Relaxed structures: ZrNI on GeBi2Te4

In the stack, the two sheets are strained by up to about 3% to share a cell.

The stack (Bi6Ge3I8N8Te12Zr8), relaxed in r2SCAN+rVV10:
45
Lattice="7.4705 0 0 -3.7353 6.4697 0 0 0 35.7091" pbc="T T F"
Te 0 0 6.996
Te 3.735 2.157 6.996
Te 0 4.313 6.996
Bi 4.98 0 8.741
Bi 1.245 2.157 8.741
Bi -2.49 4.313 8.741
Te 2.49 0 10.848
Te -1.245 2.157 10.847
Te 2.49 4.313 10.848
Ge 0 0 12.503
Ge 3.735 2.157 12.502
Ge 0 4.313 12.502
Te 4.981 0 14.155
Te 1.245 2.157 14.155
Te -2.491 4.314 14.156
Bi 2.489 0.001 16.26
Bi 6.225 2.156 16.26
Bi 2.492 4.313 16.259
Te 0.001 0.001 18.015
Te 3.738 2.158 18.014
Te -0.004 4.311 17.994
I 2.175 1.247 21.749
I 5.912 1.25 21.747
I 4.046 4.481 21.747
I 0.314 4.485 21.777
Zr 0.31 2.326 23.96
Zr 4.045 2.325 23.959
Zr -1.558 5.56 23.96
Zr 2.178 5.56 23.96
N 0.309 0.169 24.363
N 4.045 0.171 24.363
N -1.559 3.404 24.363
N 2.179 3.403 24.363
N 0.31 2.327 26.1
N 4.045 2.327 26.1
N -1.557 5.561 26.1
N 2.177 5.561 26.1
Zr 0.31 0.171 26.503
Zr 4.045 0.171 26.504
Zr -1.558 3.405 26.504
Zr 2.178 3.405 26.504
I 2.178 1.248 28.707
I 5.913 1.248 28.707
I 0.31 4.483 28.707
I 4.045 4.483 28.707
